Relaxed structures from a DFT study of Nb on Au's site at the 1/2⟨110⟩ 60° dislocation in Au (Fm-3m)

They can include metastable forms and reference structures, such as a clean host or a free molecule. Learned potentials proposed many of the starting structures, and made any amorphous part.

The defect in the perfect supercell (Au242Nb), relaxed in PBEsol with the first 39 atoms held:
243
Lattice="22.5026 0 1.4436 12.5015 21.2157 1.4436 0 0 8.6613" pbc="T T T"
Au 7.501 7.072 1.444
Au 9.168 9.429 1.444
Au 8.334 4.715 2.887
Au 10.001 7.072 2.887
Au 6.667 9.429 2.887
Au 11.668 9.429 2.887
Au 18.336 11.787 2.887
Au 23.336 11.787 2.887
Au 20.002 14.144 2.887
Au 21.669 16.501 2.887
Au 7.501 7.072 4.331
Au 9.168 9.429 4.331
Au 20.836 11.787 4.331
Au 25.836 11.787 4.331
Au 22.503 14.144 4.331
Au 8.334 4.715 5.774
Au 10.001 7.072 5.774
Au 6.667 9.429 5.774
Au 11.668 9.429 5.774
Au 18.336 11.787 5.774
Au 23.336 11.787 5.774
Au 20.002 14.144 5.774
Au 21.669 16.501 5.774
Au 7.501 7.072 7.218
Au 9.168 9.429 7.218
Au 20.836 11.787 7.218
Au 25.836 11.787 7.218
Au 22.503 14.144 7.218
Au 8.334 4.715 8.661
Au 10.001 7.072 8.661
Au 6.667 9.429 8.661
Au 11.668 9.429 8.661
Au 18.336 11.787 8.661
Au 23.336 11.787 8.661
Au 20.002 14.144 8.661
Au 21.669 16.501 8.661
Au 20.836 11.787 10.105
Au 25.836 11.787 10.105
Au 22.503 14.144 10.105
Au 2.497 -0.001 1.447
Au 7.502 0.001 1.438
Au 12.506 0.002 1.444
Au 17.534 -0.001 1.43
Au 19.183 2.332 1.432
Au 4.169 2.354 1.44
Au 9.167 2.357 1.445
Au 14.164 2.356 1.445
Au 5.835 4.712 1.443
Au 10.834 4.712 1.443
Au 15.834 4.717 1.447
Au 12.502 7.07 1.443
Au 17.504 7.067 1.443
Au 14.169 9.429 1.442
Au 10.835 11.787 1.442
Au 15.835 11.788 1.442
Au 12.5 14.152 1.444
Au 14.169 16.5 1.449
Au 5.012 -0.001 2.889
Au 9.995 0.001 2.883
Au 15.006 0.003 2.886
Au 20.01 -0.001 2.858
Au 1.679 2.353 2.887
Au 6.663 2.355 2.887
Au 11.668 2.355 2.888
Au 16.674 2.354 2.88
Au 21.682 2.369 2.902
Au 3.336 4.713 2.886
Au 13.334 4.712 2.887
Au 18.336 4.713 2.888
Au 23.339 4.717 2.886
Au 5.002 7.07 2.887
Au 15 7.072 2.888
Au 20.002 7.073 2.885
Au 25.005 7.072 2.886
Au 16.668 9.431 2.885
Au 21.67 9.43 2.887
Au 26.671 9.43 2.887
Au 8.336 11.787 2.887
Au 13.336 11.786 2.884
Au 28.338 11.788 2.888
Au 10.003 14.144 2.885
Au 15.003 14.145 2.888
Au 25.003 14.148 2.888
Au 30.004 14.146 2.887
Au 11.669 16.505 2.891
Au 16.669 16.504 2.89
Au 26.67 16.508 2.887
Au 31.669 16.506 2.887
Au 13.328 18.865 2.885
Au 18.336 18.861 2.891
Au 23.336 18.861 2.887
Au 28.344 18.865 2.884
Au 33.32 18.881 2.877
Au 2.496 -0.002 4.332
Au 7.507 0 4.335
Au 12.49 0.001 4.329
Au 17.51 0.001 4.325
Au 22.495 0 4.337
Au 4.164 2.353 4.334
Au 9.165 2.356 4.329
Au 14.175 2.353 4.329
Au 19.172 2.353 4.328
Au 5.834 4.711 4.33
Au 10.832 4.713 4.33
Au 15.838 4.71 4.329
Au 20.831 4.723 4.33
Au 12.501 7.07 4.33
Au 17.498 7.079 4.33
Au 22.504 7.074 4.331
Au 14.168 9.43 4.33
Au 19.168 9.428 4.331
Au 24.17 9.43 4.331
Au 10.836 11.788 4.33
Au 15.835 11.786 4.331
Au 12.506 14.137 4.331
Au 17.503 14.146 4.331
Au 27.502 14.147 4.33
Au 14.165 16.506 4.332
Au 19.171 16.503 4.331
Au 24.169 16.505 4.331
Au 29.167 16.5 4.331
Au 30.825 18.845 4.349
Au 15.828 18.864 4.332
Au 20.838 18.86 4.332
Au 25.839 18.863 4.327
Au 4.996 -0.001 5.774
Au 10 0 5.779
Au 15.005 0.002 5.771
Au 19.995 0.002 5.803
Au 1.66 2.352 5.777
Au 6.667 2.355 5.774
Au 11.667 2.356 5.77
Au 16.675 2.352 5.776
Au 21.681 2.372 5.756
Au 3.333 4.709 5.774
Au 13.335 4.712 5.771
Au 18.335 4.711 5.77
Au 23.339 4.716 5.774
Au 5 7.069 5.775
Au 15.001 7.072 5.773
Au 20.001 7.072 5.776
Au 25.004 7.069 5.774
Au 16.668 9.43 5.777
Au 21.668 9.429 5.775
Au 26.669 9.427 5.774
Au 8.335 11.786 5.775
Au 13.336 11.785 5.777
Au 28.336 11.786 5.774
Au 10.002 14.144 5.776
Au 15.003 14.144 5.774
Au 25.002 14.146 5.774
Au 30.002 14.142 5.774
Au 11.667 16.504 5.773
Au 16.669 16.504 5.774
Au 26.668 16.504 5.775
Au 31.675 16.493 5.775
Au 13.33 18.863 5.781
Au 18.336 18.861 5.773
Au 23.34 18.861 5.774
Au 28.325 18.864 5.775
Au 33.334 18.863 5.777
Au 7.495 -0.001 7.221
Au 12.509 0.001 7.216
Au 17.53 0.005 7.231
Au 22.471 0.002 7.232
Au 19.186 2.335 7.228
Au 4.168 2.353 7.217
Au 9.168 2.356 7.216
Au 14.164 2.356 7.212
Au 5.833 4.711 7.218
Au 10.835 4.712 7.216
Au 15.835 4.716 7.213
Au 20.837 4.71 7.218
Au 12.501 7.07 7.217
Au 17.504 7.065 7.218
Au 22.503 7.07 7.218
Au 14.169 9.428 7.219
Au 19.169 9.429 7.219
Au 24.17 9.429 7.217
Au 10.835 11.787 7.218
Au 15.835 11.787 7.219
Au 12.5 14.149 7.218
Au 17.502 14.146 7.218
Au 27.502 14.145 7.218
Au 14.169 16.499 7.215
Au 19.169 16.504 7.218
Au 24.168 16.505 7.218
Au 29.167 16.5 7.219
Au 30.824 18.847 7.202
Au 15.839 18.86 7.216
Au 20.837 18.86 7.216
Au 25.834 18.863 7.221
Au 4.993 -0.001 8.664
Au 10.007 0.001 8.658
Au 15.013 0.003 8.659
Nb 20.002 0 8.661
Au 21.653 2.335 8.665
Au 1.664 2.353 8.66
Au 6.671 2.355 8.66
Au 11.666 2.356 8.66
Au 16.649 2.374 8.66
Au 3.333 4.711 8.66
Au 13.335 4.712 8.66
Au 18.338 4.705 8.661
Au 23.338 4.714 8.66
Au 5.001 7.069 8.661
Au 15.002 7.07 8.661
Au 20.004 7.071 8.662
Au 25.008 7.077 8.661
Au 16.67 9.426 8.661
Au 21.669 9.429 8.661
Au 26.674 9.436 8.662
Au 8.335 11.787 8.662
Au 13.334 11.79 8.661
Au 28.341 11.793 8.661
Au 10.001 14.145 8.661
Au 15.002 14.146 8.662
Au 25.003 14.148 8.662
Au 30.006 14.149 8.662
Au 11.665 16.511 8.661
Au 16.668 16.504 8.663
Au 26.671 16.506 8.662
Au 31.67 16.508 8.663
Au 13.354 18.843 8.662
Au 18.337 18.86 8.662
Au 23.332 18.861 8.662
Au 28.34 18.864 8.663
Au 33.323 18.885 8.673
Au 14.991 21.213 8.663
Au 20.837 4.709 10.103
Au 22.501 7.068 10.104
Au 19.169 9.43 10.104
Au 24.168 9.427 10.104
Au 17.502 14.146 10.105
Au 27.499 14.141 10.105
Au 19.168 16.504 10.107
Au 24.17 16.505 10.105
Au 29.168 16.503 10.106
Au 15.839 18.861 10.111
Au 20.836 18.86 10.106
Au 25.836 18.863 10.105
Au 30.854 18.882 10.101
Au 34.977 21.211 11.535
